Relaxed point defects in HgMnTe2 (P-4m2)

Each is one defect in a periodic cell, named by the atoms that it adds and removes. Nearby atoms may have rearranged, and its site needn't be the most stable one. Unless it was free, the lattice is the bulk crystal's, which may come from another functional.

One Hg vacancy (Hg15Mn16Te32, net moment 1.7 μB), relaxed in r2SCAN+rVV10:
63
Lattice="-9.0635 9.0635 0 -18.1271 0 0 9.0635 0 12.696" pbc="T T T"
Hg -9.064 0 0
Hg -13.595 4.532 0.018
Hg -18.127 4.337 0.088
Hg -9.064 4.726 0.088
Te -18.166 2.003 1.59
Te -9.025 7.061 1.59
Te -13.619 2.242 1.685
Te -9.087 2.314 1.651
Te -4.511 2.253 1.672
Te -18.104 6.749 1.651
Te -22.679 6.811 1.672
Te -13.572 6.822 1.685
Mn -15.933 2.25 3.132
Mn -6.8 2.269 3.131
Mn -2.21 2.285 3.123
Mn -20.391 6.794 3.131
Mn -11.258 6.814 3.132
Mn -6.854 6.779 3.123
Mn -11.341 2.261 3.16
Mn -15.85 6.803 3.16
Te -6.806 0.008 4.648
Te -2.271 0.026 4.647
Te -15.865 4.525 4.642
Te -11.326 4.539 4.642
Te -6.805 4.537 4.647
Te -2.258 4.526 4.647
Te -6.793 9.038 4.647
Te -20.385 9.056 4.648
Hg -13.593 0.013 6.344
Hg 0 0 6.324
Hg -13.595 4.532 6.348
Hg -4.532 4.532 6.348
Hg -13.598 9.051 6.344
Hg -9.064 0 6.372
Hg -18.114 4.53 6.352
Hg -9.076 4.534 6.352
Te -9.038 2.271 8.049
Te -4.537 2.258 8.049
Te -0.008 2.257 8.048
Te -18.153 6.793 8.049
Te -9.056 6.806 8.048
Te -4.526 6.805 8.049
Te -13.588 2.263 8.054
Te -13.602 6.801 8.054
Mn 2.261 2.277 9.536
Mn -11.324 6.786 9.536
Mn -11.313 2.194 9.564
Mn -6.779 2.21 9.573
Mn -2.269 2.264 9.565
Mn -6.794 6.8 9.565
Mn -15.877 6.869 9.564
Mn -2.285 6.854 9.573
Te 2.314 0.024 11.045
Te -11.305 4.508 11.011
Te -6.811 4.511 11.024
Te -2.253 4.552 11.024
Te 2.242 4.555 11.011
Te -11.378 9.04 11.045
Te -7.061 0.039 11.106
Te -2.003 9.025 11.106
Hg -4.726 0 12.608
Hg 4.726 0 12.608
Hg -13.595 4.532 12.678
